Relaxed structures from a DFT study of Cl on S's site in free-standing monolayer 1T-HfS2

They can include metastable forms and reference structures, such as a clean host or a free molecule. Learned potentials proposed many of the starting structures, and made any amorphous part.

A slab (ClHf36S71, charge +2, net moment 1 μB), relaxed in r2SCAN+rVV10:
108
Lattice="21.7999 0 0 -10.8999 18.8793 0 0 0 19" pbc="T T F"
S 1.807 1.054 8.038
S 20 1.055 8.029
S 0.003 4.177 8.029
S 3.687 4.223 8.026
S 18.116 4.224 8.015
S 10.903 16.72 8.031
S 5.463 1.055 8.076
S 9.085 1.052 8.096
S 12.71 1.051 8.087
S 16.337 1.055 8.06
S 7.276 4.201 8.094
S 10.897 4.201 8.095
S 14.522 4.201 8.082
S -1.829 7.35 8.059
S 1.832 7.349 8.062
S 5.462 7.347 8.09
S 9.086 7.345 8.105
S 12.711 7.347 8.101
S 16.339 7.35 8.082
S -3.64 10.494 8.088
S 0.001 10.496 8.077
S 3.641 10.491 8.088
S 7.273 10.486 8.099
S 10.9 10.487 8.108
S 14.527 10.49 8.098
S -5.452 13.632 8.099
S -1.818 13.638 8.095
S 1.816 13.636 8.091
S 5.453 13.628 8.09
S 9.086 13.623 8.095
S 12.717 13.625 8.099
S -7.266 16.766 8.079
S -3.63 16.779 8.091
S -0.002 16.781 8.095
S 3.628 16.777 8.078
S 7.269 16.764 8.066
Hf 1.923 3.21 9.362
Hf 19.876 3.208 9.355
Hf 10.9 18.759 9.363
Hf 5.491 3.14 9.533
Hf 9.094 3.147 9.535
Hf 12.705 3.147 9.526
Hf 16.307 3.142 9.517
Hf -3.649 6.332 9.517
Hf 0.002 6.301 9.466
Hf 3.653 6.332 9.526
Hf 7.276 6.297 9.542
Hf 10.901 6.296 9.544
Hf 14.526 6.298 9.531
Hf -5.456 9.449 9.528
Hf -1.813 9.449 9.506
Hf 1.813 9.448 9.507
Hf 5.457 9.449 9.532
Hf 9.086 9.438 9.549
Hf 12.714 9.438 9.546
Hf -7.261 12.577 9.54
Hf -3.63 12.588 9.533
Hf 0 12.59 9.529
Hf 3.631 12.588 9.527
Hf 7.263 12.577 9.534
Hf 10.9 12.576 9.546
Hf -9.059 15.7 9.537
Hf -5.441 15.733 9.525
Hf -1.813 15.731 9.537
Hf 1.814 15.731 9.529
Hf 5.441 15.732 9.511
Hf 9.059 15.701 9.531
Hf -7.262 18.876 9.484
Hf -3.628 18.871 9.523
Hf 0 18.876 9.531
Hf 3.627 18.872 9.507
Hf 7.26 18.876 9.468
Cl -0.003 2.1 10.895
S 3.593 2.117 10.903
S 18.205 2.115 10.889
S -1.812 5.203 10.889
S 1.809 5.204 10.895
S 16.359 5.239 10.947
S 0 8.367 10.932
S -5.47 17.843 10.95
S 5.47 17.844 10.934
S -9.12 17.859 10.905
S 9.114 17.86 10.897
S 7.263 2.094 10.971
S 10.903 2.097 10.971
S 14.54 2.093 10.957
S 5.441 5.242 10.959
S 9.083 5.241 10.978
S 12.721 5.24 10.971
S -3.625 8.387 10.957
S 3.624 8.39 10.962
S 7.262 8.392 10.978
S 10.901 8.389 10.985
S 14.54 8.388 10.972
S -5.446 11.534 10.974
S -1.813 11.527 10.961
S 1.816 11.529 10.96
S 5.447 11.538 10.971
S 9.079 11.54 10.98
S 12.719 11.538 10.981
S -7.265 14.689 10.975
S -3.636 14.686 10.971
S 0.003 14.682 10.971
S 3.639 14.688 10.961
S 7.262 14.691 10.966
S 10.898 14.693 10.965
S -1.82 17.833 10.969
S 1.826 17.833 10.962

A slab (ClHf36S71, charge +1), relaxed in r2SCAN+rVV10:
108
Lattice="21.7999 0 0 -10.8999 18.8793 0 0 0 19" pbc="T T F"
S 1.803 1.056 8.024
S 19.998 1.056 8.024
S 0.001 4.179 8.024
S 3.688 4.226 8.016
S 18.113 4.227 8.015
S 10.901 16.719 8.018
S 5.461 1.06 8.057
S 9.087 1.057 8.077
S 12.714 1.057 8.076
S 16.34 1.06 8.057
S 7.277 4.204 8.086
S 10.9 4.205 8.092
S 14.525 4.204 8.086
S -1.831 7.345 8.057
S 1.832 7.345 8.057
S 5.462 7.345 8.086
S 9.088 7.345 8.106
S 12.713 7.345 8.106
S 16.338 7.346 8.086
S -3.642 10.487 8.077
S 0.001 10.49 8.062
S 3.643 10.487 8.077
S 7.276 10.484 8.093
S 10.901 10.483 8.106
S 14.525 10.484 8.093
S -5.455 13.628 8.077
S -1.818 13.634 8.07
S 1.819 13.634 8.07
S 5.457 13.628 8.077
S 9.087 13.623 8.087
S 12.714 13.623 8.087
S -7.271 16.767 8.058
S -3.631 16.78 8.062
S 0 16.783 8.07
S 3.632 16.78 8.062
S 7.272 16.767 8.057
Hf 1.926 3.21 9.348
Hf 19.873 3.21 9.347
Hf 10.901 18.756 9.349
Hf 5.494 3.14 9.522
Hf 9.095 3.147 9.523
Hf 12.705 3.147 9.523
Hf 16.305 3.141 9.521
Hf -3.65 6.334 9.521
Hf 0.001 6.301 9.462
Hf 3.652 6.334 9.523
Hf 7.276 6.298 9.539
Hf 10.901 6.297 9.547
Hf 14.524 6.299 9.539
Hf -5.456 9.45 9.524
Hf -1.812 9.449 9.495
Hf 1.813 9.449 9.495
Hf 5.457 9.45 9.524
Hf 9.087 9.438 9.547
Hf 12.714 9.438 9.547
Hf -7.261 12.576 9.524
Hf -3.629 12.588 9.509
Hf 0.001 12.59 9.506
Hf 3.63 12.588 9.509
Hf 7.262 12.576 9.524
Hf 10.9 12.576 9.54
Hf -9.057 15.698 9.523
Hf -5.439 15.731 9.496
Hf -1.812 15.73 9.506
Hf 1.814 15.73 9.506
Hf 5.44 15.731 9.496
Hf 9.058 15.699 9.523
Hf -7.259 18.875 9.464
Hf -3.626 18.87 9.496
Hf 0.001 18.875 9.509
Hf 3.628 18.871 9.495
Hf 7.26 18.875 9.463
Cl 0.001 2.096 10.883
S 3.592 2.113 10.887
S 18.209 2.113 10.886
S -1.809 5.2 10.886
S 1.809 5.2 10.887
S 0.001 8.369 10.923
S -1.813 11.532 10.942
S 1.814 11.532 10.941
S -3.635 14.689 10.942
S 0.001 14.684 10.944
S 3.636 14.689 10.942
S -5.468 17.841 10.924
S -1.822 17.83 10.942
S 1.823 17.83 10.941
S 5.469 17.841 10.923
S -9.116 17.859 10.888
S 9.117 17.859 10.888
S 7.263 2.087 10.954
S 10.901 2.09 10.959
S 14.538 2.087 10.954
S 5.44 5.238 10.952
S 9.081 5.236 10.973
S 12.72 5.236 10.973
S 16.361 5.238 10.951
S -3.622 8.392 10.954
S 3.623 8.392 10.954
S 7.259 8.392 10.973
S 10.9 8.391 10.985
S 14.542 8.392 10.973
S -5.443 11.541 10.959
S 5.444 11.541 10.959
S 9.078 11.543 10.973
S 12.722 11.543 10.973
S -7.26 14.693 10.955
S 7.261 14.693 10.954
S 10.9 14.696 10.952

A slab (ClHf36S71, net moment 1 μB), relaxed in r2SCAN+rVV10:
108
Lattice="21.7999 0 0 -10.8999 18.8793 0 0 0 19" pbc="T T F"
S 1.806 1.056 8.037
S 19.996 1.056 8.037
S 0.001 4.182 8.037
S 3.684 4.224 8.012
S 18.118 4.224 8.011
S 10.901 16.724 8.013
S 5.461 1.058 8.064
S 9.087 1.055 8.082
S 12.713 1.055 8.082
S 16.34 1.058 8.062
S 7.276 4.204 8.087
S 10.9 4.203 8.085
S 14.525 4.204 8.086
S -1.828 7.347 8.062
S 1.83 7.347 8.063
S 5.462 7.346 8.087
S 9.087 7.345 8.102
S 12.713 7.345 8.101
S 16.339 7.346 8.086
S -3.64 10.489 8.082
S 0.001 10.491 8.065
S 3.641 10.489 8.082
S 7.273 10.485 8.085
S 10.9 10.485 8.102
S 14.527 10.486 8.085
S -5.453 13.63 8.082
S -1.817 13.635 8.08
S 1.818 13.635 8.079
S 5.454 13.629 8.082
S 9.087 13.624 8.087
S 12.714 13.624 8.087
S -7.268 16.769 8.064
S -3.631 16.781 8.066
S 0 16.783 8.08
S 3.632 16.781 8.065
S 7.27 16.769 8.063
Hf 1.928 3.212 9.365
Hf 19.872 3.212 9.364
Hf 10.9 18.751 9.363
Hf 5.493 3.142 9.525
Hf 9.094 3.148 9.525
Hf 12.705 3.149 9.525
Hf 16.307 3.143 9.524
Hf -3.65 6.334 9.524
Hf 0.001 6.3 9.472
Hf 3.652 6.332 9.525
Hf 7.276 6.298 9.537
Hf 10.901 6.298 9.543
Hf 14.526 6.298 9.536
Hf -5.457 9.45 9.524
Hf -1.813 9.447 9.504
Hf 1.814 9.446 9.504
Hf 5.457 9.449 9.526
Hf 9.087 9.438 9.544
Hf 12.713 9.438 9.543
Hf -7.262 12.577 9.526
Hf -3.631 12.588 9.517
Hf 0.001 12.589 9.516
Hf 3.631 12.588 9.517
Hf 7.263 12.576 9.526
Hf 10.901 12.577 9.538
Hf -9.057 15.699 9.525
Hf -5.442 15.733 9.506
Hf -1.814 15.732 9.517
Hf 1.815 15.732 9.516
Hf 5.443 15.733 9.504
Hf 9.059 15.698 9.525
Hf -7.262 18.877 9.474
Hf -3.628 18.873 9.506
Hf 0.001 18.877 9.517
Hf 3.63 18.874 9.504
Hf 7.262 18.876 9.472
Cl 0.001 2.098 10.898
S 3.597 2.113 10.899
S 18.204 2.113 10.897
S -1.811 5.206 10.897
S 1.811 5.205 10.898
S 0.001 8.37 10.933
S -5.468 17.842 10.934
S 5.469 17.842 10.933
S -9.114 17.856 10.898
S 9.115 17.856 10.897
S 7.263 2.092 10.968
S 10.901 2.092 10.963
S 14.539 2.091 10.966
S 5.444 5.241 10.955
S 9.082 5.239 10.973
S 12.719 5.239 10.972
S 16.357 5.241 10.954
S -3.624 8.391 10.966
S 3.625 8.391 10.967
S 7.261 8.393 10.973
S 10.901 8.391 10.989
S 14.54 8.392 10.972
S -5.444 11.54 10.963
S -1.814 11.533 10.951
S 1.815 11.533 10.951
S 5.445 11.541 10.963
S 9.08 11.542 10.973
S 12.721 11.542 10.973
S -7.262 14.692 10.968
S -3.636 14.688 10.952
S 0.001 14.684 10.959
S 3.637 14.688 10.951
S 7.263 14.692 10.967
S 10.9 14.692 10.955
S -1.821 17.832 10.952
S 1.822 17.832 10.951

A slab (ClHf36S71, charge +1), relaxed in HSE06:
108
Lattice="21.8967 0 0 -10.9484 18.9631 0 0 0 19" pbc="T T F"
S 1.81 1.063 8.03
S 20.087 1.062 8.03
S 0 4.197 8.031
S 3.705 4.246 8.02
S 18.192 4.246 8.019
S 10.948 16.792 8.02
S 5.485 1.064 8.061
S 9.127 1.061 8.081
S 12.77 1.061 8.081
S 16.412 1.065 8.061
S 7.308 4.223 8.09
S 10.948 4.223 8.096
S 14.588 4.223 8.09
S -1.839 7.377 8.063
S 1.84 7.377 8.063
S 5.487 7.378 8.091
S 9.128 7.376 8.11
S 12.769 7.376 8.11
S 16.41 7.378 8.091
S -3.658 10.533 8.082
S 0 10.536 8.069
S 3.658 10.533 8.082
S 7.307 10.53 8.096
S 10.948 10.529 8.109
S 14.59 10.53 8.096
S -5.48 13.688 8.081
S -1.826 13.694 8.076
S 1.826 13.694 8.076
S 5.48 13.688 8.081
S 9.127 13.683 8.09
S 12.77 13.683 8.09
S -7.303 16.841 8.062
S 7.303 16.841 8.061
S -3.648 16.855 8.067
S 0 16.857 8.075
S 3.648 16.855 8.067
Hf 1.938 3.227 9.349
Hf 19.958 3.226 9.349
Hf 10.948 18.835 9.349
Hf 5.52 3.154 9.522
Hf 9.135 3.161 9.523
Hf 12.76 3.161 9.524
Hf 16.375 3.155 9.522
Hf 0.001 6.329 9.465
Hf 7.309 6.326 9.541
Hf 10.949 6.325 9.547
Hf 14.588 6.326 9.541
Hf -3.668 6.363 9.523
Hf 3.669 6.363 9.523
Hf -5.481 9.492 9.524
Hf -1.821 9.491 9.498
Hf 1.821 9.491 9.498
Hf 5.482 9.492 9.524
Hf 9.127 9.479 9.547
Hf 12.77 9.48 9.547
Hf -7.294 12.631 9.523
Hf -3.646 12.644 9.51
Hf 0 12.646 9.508
Hf 3.646 12.644 9.51
Hf 7.294 12.631 9.523
Hf 10.948 12.631 9.539
Hf -9.097 15.766 9.522
Hf -5.464 15.801 9.497
Hf -1.821 15.8 9.507
Hf 1.821 15.8 9.508
Hf 5.464 15.801 9.497
Hf 9.097 15.767 9.522
Hf -7.292 18.959 9.463
Hf -3.643 18.954 9.497
Hf 0 18.958 9.509
Hf 3.643 18.954 9.496
Hf 7.292 18.959 9.462
Cl 0 2.106 10.882
S 3.609 2.123 10.884
S 18.288 2.122 10.883
S -1.819 5.223 10.884
S 1.819 5.224 10.885
S 5.464 5.261 10.948
S 16.433 5.261 10.948
S 0 8.406 10.922
S -1.822 11.584 10.94
S 1.822 11.584 10.94
S 0 14.749 10.942
S -3.652 14.754 10.939
S 3.652 14.754 10.939
S 10.948 14.76 10.948
S -9.158 17.937 10.884
S -5.493 17.921 10.92
S -1.83 17.909 10.939
S 1.83 17.909 10.939
S 5.493 17.92 10.92
S 9.158 17.937 10.883
S 7.295 2.096 10.951
S 10.948 2.099 10.956
S 14.602 2.097 10.951
S 9.122 5.259 10.969
S 12.775 5.259 10.97
S -3.639 8.429 10.952
S 3.639 8.429 10.952
S 7.292 8.43 10.97
S 10.949 8.428 10.981
S 14.605 8.43 10.97
S -5.469 11.592 10.956
S 5.469 11.592 10.956
S 9.118 11.594 10.969
S 12.779 11.594 10.969
S -7.293 14.757 10.951
S 7.293 14.757 10.951

A slab (ClHf36S71, net moment 1 μB), relaxed in HSE06:
108
Lattice="21.8967 0 0 -10.9484 18.9631 0 0 0 19" pbc="T T F"
S 1.812 1.062 8.046
S 20.086 1.062 8.047
S 0 4.198 8.049
S 3.699 4.242 8.017
S 18.198 4.243 8.017
S 10.949 16.799 8.016
S 5.484 1.063 8.067
S 9.127 1.059 8.084
S 12.771 1.059 8.085
S 16.413 1.063 8.068
S 7.307 4.222 8.091
S 10.949 4.221 8.086
S 14.59 4.223 8.091
S -1.836 7.378 8.071
S 1.837 7.378 8.07
S 5.486 7.377 8.091
S 9.127 7.376 8.103
S 12.771 7.376 8.104
S 16.412 7.377 8.092
S -3.655 10.534 8.087
S 0.001 10.536 8.072
S 3.656 10.534 8.087
S 7.305 10.531 8.087
S 10.949 10.532 8.104
S 14.593 10.532 8.088
S -5.477 13.69 8.086
S -1.825 13.694 8.084
S 1.826 13.694 8.084
S 5.478 13.69 8.086
S 9.127 13.684 8.091
S 12.771 13.684 8.091
S -7.301 16.843 8.068
S 7.302 16.844 8.068
S -3.648 16.855 8.069
S 0 16.856 8.083
S 3.649 16.855 8.07
Hf 1.94 3.227 9.371
Hf 19.956 3.227 9.37
Hf 10.949 18.833 9.368
Hf 5.518 3.156 9.526
Hf 9.135 3.162 9.524
Hf 12.761 3.162 9.524
Hf 16.378 3.157 9.526
Hf 0.001 6.326 9.478
Hf 7.308 6.325 9.537
Hf 10.949 6.325 9.541
Hf 14.59 6.326 9.538
Hf -3.668 6.361 9.527
Hf 3.669 6.36 9.526
Hf -5.481 9.49 9.526
Hf -1.822 9.488 9.508
Hf 1.823 9.488 9.508
Hf 5.482 9.49 9.526
Hf 9.128 9.479 9.541
Hf 12.77 9.479 9.541
Hf -7.295 12.632 9.525
Hf -3.647 12.643 9.518
Hf 0.001 12.644 9.518
Hf 3.648 12.643 9.517
Hf 7.296 12.631 9.525
Hf 10.949 12.632 9.537
Hf -9.099 15.767 9.526
Hf -5.467 15.802 9.505
Hf -1.822 15.801 9.516
Hf 1.823 15.801 9.516
Hf 5.468 15.802 9.506
Hf 9.1 15.768 9.525
Hf -7.293 18.96 9.474
Hf -3.645 18.957 9.504
Hf 0 18.96 9.515
Hf 3.646 18.957 9.505
Hf 7.294 18.96 9.475
Cl 0.001 2.105 10.904
S 3.615 2.122 10.898
S 18.283 2.122 10.898
S -1.82 5.228 10.899
S 1.821 5.229 10.899
S 0 8.407 10.934
S -1.823 11.584 10.949
S 1.824 11.584 10.949
S -3.652 14.753 10.948
S 3.653 14.753 10.948
S -9.154 17.933 10.896
S -5.492 17.92 10.93
S -1.829 17.911 10.947
S 1.83 17.91 10.947
S 5.493 17.92 10.931
S 9.155 17.933 10.896
S 7.296 2.1 10.964
S 10.949 2.101 10.958
S 14.601 2.1 10.964
S 5.469 5.264 10.953
S 9.123 5.261 10.968
S 12.774 5.261 10.968
S 16.428 5.264 10.953
S -3.642 8.428 10.966
S 3.643 8.427 10.966
S 7.294 8.43 10.968
S 10.949 8.428 10.984
S 14.603 8.43 10.969
S -5.469 11.592 10.96
S 5.47 11.591 10.959
S 9.12 11.592 10.968
S 12.778 11.593 10.968
S 0 14.749 10.956
S -7.294 14.756 10.964
S 7.296 14.756 10.964
S 10.949 14.756 10.952

A slab (ClHf36S71, charge -1), relaxed in r2SCAN+rVV10:
108
Lattice="21.7999 0 0 -10.8999 18.8793 0 0 0 19" pbc="T T F"
S 3.677 4.222 8.008
S 18.123 4.222 8.011
S 10.9 16.731 8.015
S 1.804 1.056 8.054
S 5.457 1.056 8.068
S 9.086 1.054 8.08
S 12.716 1.055 8.082
S 16.344 1.057 8.07
S 19.995 1.056 8.054
S -0.001 4.184 8.052
S 7.274 4.205 8.084
S 10.902 4.202 8.073
S 14.528 4.205 8.087
S -1.827 7.347 8.069
S 1.826 7.347 8.068
S 5.461 7.346 8.085
S 9.087 7.346 8.096
S 12.716 7.345 8.098
S 16.34 7.346 8.088
S -3.639 10.49 8.085
S 0 10.49 8.063
S 3.639 10.49 8.083
S 7.272 10.489 8.077
S 10.901 10.489 8.1
S 14.53 10.488 8.079
S -5.453 13.631 8.086
S -1.818 13.635 8.081
S 1.819 13.635 8.081
S 5.454 13.632 8.086
S 9.088 13.626 8.092
S 12.714 13.626 8.092
S -7.27 16.772 8.071
S -3.633 16.782 8.063
S 0.001 16.783 8.08
S 3.635 16.783 8.065
S 7.27 16.772 8.072
Hf 1.93 3.213 9.381
Hf 19.87 3.213 9.381
Hf 10.901 18.749 9.384
Hf 3.638 -0.001 9.486
Hf 10.9 -0.001 9.517
Hf 18.164 0 9.487
Hf 5.491 3.144 9.526
Hf 9.093 3.149 9.522
Hf 16.309 3.144 9.53
Hf 12.705 3.15 9.524
Hf -3.65 6.332 9.53
Hf 0 6.298 9.484
Hf 3.651 6.331 9.527
Hf 7.275 6.299 9.532
Hf 10.901 6.298 9.538
Hf 14.527 6.299 9.536
Hf -5.456 9.449 9.528
Hf -1.814 9.446 9.511
Hf 1.815 9.445 9.509
Hf 5.457 9.448 9.525
Hf 9.087 9.439 9.54
Hf 12.714 9.439 9.541
Hf -7.262 12.578 9.53
Hf -3.631 12.589 9.52
Hf 0 12.588 9.519
Hf 3.631 12.588 9.52
Hf 7.263 12.577 9.529
Hf 10.901 12.579 9.54
Hf -9.058 15.7 9.533
Hf -5.444 15.734 9.512
Hf -1.816 15.733 9.518
Hf 1.815 15.733 9.518
Hf 5.445 15.734 9.513
Hf 9.06 15.7 9.534
Hf -3.63 18.876 9.508
Hf 3.63 18.877 9.51
Cl 0.002 2.101 10.918
S 3.603 2.114 10.91
S 18.199 2.114 10.912
S -1.812 5.211 10.911
S 1.814 5.211 10.909
S 0.001 8.373 10.942
S -5.465 17.842 10.943
S 5.466 17.842 10.944
S -9.11 17.853 10.914
S 9.112 17.853 10.914
S 7.264 2.094 10.977
S 10.899 2.093 10.961
S 14.536 2.094 10.978
S 5.449 5.244 10.957
S 9.082 5.24 10.969
S 12.717 5.24 10.971
S 16.353 5.244 10.96
S -3.626 8.392 10.98
S 3.628 8.391 10.978
S 7.262 8.392 10.971
S 10.9 8.391 10.992
S 14.538 8.393 10.974
S -5.443 11.542 10.967
S -1.815 11.536 10.956
S 1.816 11.535 10.955
S 5.444 11.541 10.965
S 9.08 11.541 10.975
S 12.721 11.541 10.976
S -7.262 14.692 10.982
S -3.634 14.689 10.956
S 0 14.686 10.967
S 3.635 14.688 10.956
S 7.264 14.691 10.982
S 10.901 14.688 10.964
S -1.82 17.833 10.953
S 1.819 17.833 10.954

A slab (ClHf36S71, charge -2, net moment 1 μB), relaxed in r2SCAN+rVV10:
108
Lattice="21.7999 0 0 -10.8999 18.8793 0 0 0 19" pbc="T T F"
S 19.997 1.056 8.047
S 3.677 4.219 8.011
S 18.123 4.22 8.011
S 10.901 16.73 8.014
S 1.806 1.056 8.051
S 5.458 1.055 8.064
S 9.086 1.052 8.082
S 12.714 1.052 8.08
S 16.342 1.056 8.066
S 0.002 4.181 8.053
S 7.274 4.202 8.085
S 10.9 4.199 8.076
S 14.527 4.203 8.085
S -1.825 7.347 8.066
S 1.827 7.346 8.063
S 5.46 7.344 8.082
S 9.086 7.343 8.089
S 12.716 7.344 8.092
S 16.341 7.346 8.08
S -3.637 10.489 8.086
S 0 10.489 8.07
S 3.638 10.488 8.085
S 7.271 10.486 8.076
S 10.901 10.486 8.095
S 14.53 10.486 8.078
S -5.451 13.632 8.084
S -1.817 13.635 8.081
S 1.817 13.635 8.083
S 5.452 13.631 8.08
S 9.087 13.625 8.084
S 12.715 13.626 8.082
S -7.267 16.771 8.071
S -3.632 16.78 8.07
S 0 16.781 8.086
S 3.632 16.78 8.069
S 7.27 16.77 8.069
Hf 1.93 3.213 9.387
Hf 19.873 3.214 9.384
Hf 10.903 18.75 9.385
Hf 3.638 -0.001 9.488
Hf 10.9 -0.002 9.524
Hf 18.165 -0.001 9.485
Hf 5.49 3.145 9.529
Hf 9.093 3.149 9.526
Hf 12.706 3.149 9.526
Hf 16.311 3.145 9.528
Hf -3.649 6.331 9.527
Hf 0.001 6.298 9.487
Hf 3.651 6.33 9.528
Hf 7.274 6.298 9.534
Hf 10.901 6.298 9.536
Hf 14.528 6.299 9.533
Hf -5.455 9.449 9.527
Hf -1.813 9.445 9.515
Hf 1.815 9.443 9.514
Hf 5.456 9.447 9.526
Hf 9.087 9.439 9.537
Hf 12.715 9.439 9.537
Hf -7.261 12.578 9.528
Hf -3.63 12.588 9.525
Hf 0.001 12.587 9.526
Hf 3.632 12.587 9.524
Hf 7.264 12.576 9.527
Hf 10.902 12.578 9.535
Hf -9.058 15.7 9.53
Hf -5.444 15.733 9.516
Hf -1.816 15.733 9.526
Hf 1.816 15.732 9.526
Hf 5.446 15.732 9.513
Hf 9.062 15.699 9.529
Hf -3.631 18.877 9.514
Hf 3.631 18.876 9.513
Cl 0.001 2.099 10.921
S 3.603 2.115 10.915
S 18.2 2.115 10.913
S -1.812 5.21 10.919
S 1.815 5.211 10.917
S 0.002 8.374 10.948
S 5.469 17.842 10.95
S -9.111 17.853 10.921
S 9.114 17.853 10.916
S 7.265 2.097 10.98
S 10.901 2.095 10.967
S 14.538 2.096 10.978
S 5.449 5.245 10.967
S 9.084 5.242 10.974
S 12.719 5.242 10.976
S 16.355 5.244 10.963
S -3.626 8.391 10.98
S 3.63 8.391 10.98
S 7.264 8.394 10.972
S 10.901 8.392 10.989
S 14.539 8.394 10.973
S -5.444 11.541 10.975
S -1.814 11.534 10.966
S 1.818 11.534 10.967
S 5.447 11.54 10.97
S 9.082 11.541 10.978
S 12.721 11.541 10.976
S -7.263 14.692 10.981
S -3.635 14.689 10.964
S 0.002 14.686 10.974
S 3.638 14.688 10.961
S 7.266 14.691 10.979
S 10.901 14.689 10.963
S -5.465 17.842 10.951
S -1.819 17.834 10.967
S 1.822 17.834 10.964

A slab (ClHf36S71, charge +1), relaxed in rev-vdW-DF2:
108
Lattice="21.7761 0 0 -10.888 18.8586 0 0 0 19" pbc="T T F"
S 1.802 1.054 8.006
S 5.455 1.06 8.041
S 16.32 1.06 8.04
S 19.974 1.054 8.005
S 0 4.175 8.005
S 3.689 4.225 8.001
S 18.087 4.225 8
S -1.832 7.337 8.04
S 1.832 7.337 8.04
S 0 10.478 8.043
S -7.264 16.746 8.041
S 7.264 16.746 8.041
S 10.888 16.694 8.002
S -3.628 16.762 8.043
S 3.628 16.762 8.043
S 9.077 1.058 8.06
S 12.699 1.058 8.06
S 7.269 4.2 8.074
S 10.888 4.202 8.079
S 14.508 4.201 8.073
S 5.458 7.337 8.073
S 9.079 7.337 8.095
S 12.697 7.337 8.095
S 16.318 7.337 8.073
S -3.64 10.475 8.06
S 3.64 10.474 8.06
S 7.269 10.471 8.079
S 10.888 10.471 8.096
S 14.507 10.471 8.079
S -5.451 13.611 8.06
S -1.816 13.619 8.051
S 1.816 13.619 8.051
S 5.452 13.611 8.06
S 9.077 13.606 8.074
S 12.699 13.607 8.074
S 0 16.764 8.051
Hf 1.926 3.208 9.339
Hf 19.848 3.208 9.338
Hf 10.889 18.731 9.34
Hf 5.49 3.135 9.523
Hf 9.086 3.144 9.522
Hf 12.689 3.144 9.522
Hf 16.284 3.137 9.522
Hf -3.647 6.329 9.522
Hf 0.001 6.293 9.456
Hf 3.649 6.329 9.523
Hf 7.268 6.291 9.541
Hf 10.888 6.29 9.55
Hf 14.508 6.292 9.541
Hf -5.452 9.44 9.522
Hf -1.81 9.438 9.489
Hf 1.809 9.438 9.489
Hf 5.451 9.44 9.522
Hf 12.699 9.427 9.55
Hf -7.253 12.561 9.522
Hf -3.625 12.574 9.503
Hf 0 12.576 9.499
Hf 3.625 12.574 9.503
Hf 7.254 12.561 9.522
Hf 10.888 12.562 9.541
Hf -9.046 15.679 9.524
Hf -5.433 15.715 9.49
Hf -1.811 15.713 9.499
Hf 1.811 15.713 9.499
Hf 5.434 15.715 9.489
Hf 9.046 15.679 9.524
Hf -3.623 18.849 9.489
Hf 3.624 18.849 9.489
Hf -7.252 18.854 9.458
Hf 0 18.854 9.502
Hf 7.252 18.855 9.457
Hf 9.077 9.427 9.55
Cl 0 2.094 10.888
S 3.587 2.11 10.895
S 18.189 2.11 10.893
S -1.806 5.193 10.893
S 1.806 5.194 10.894
S 0 8.36 10.929
S -1.811 11.52 10.948
S 1.811 11.52 10.948
S -3.631 14.673 10.948
S 0 14.667 10.95
S 3.631 14.673 10.948
S -9.107 17.84 10.895
S -5.462 17.821 10.93
S -1.82 17.809 10.948
S 1.82 17.809 10.947
S 5.462 17.821 10.93
S 9.107 17.84 10.895
S 7.255 2.082 10.965
S 10.888 2.086 10.969
S 14.521 2.082 10.964
S 5.434 5.232 10.964
S 9.071 5.229 10.986
S 12.705 5.229 10.986
S 16.342 5.232 10.963
S -3.616 8.384 10.964
S 3.617 8.384 10.965
S 7.25 8.384 10.986
S 10.888 8.381 11
S 14.527 8.384 10.986
S -5.436 11.529 10.969
S 5.436 11.529 10.969
S 9.067 11.531 10.987
S 12.709 11.531 10.987
S -7.25 14.677 10.965
S 7.249 14.677 10.965
S 10.888 14.679 10.965
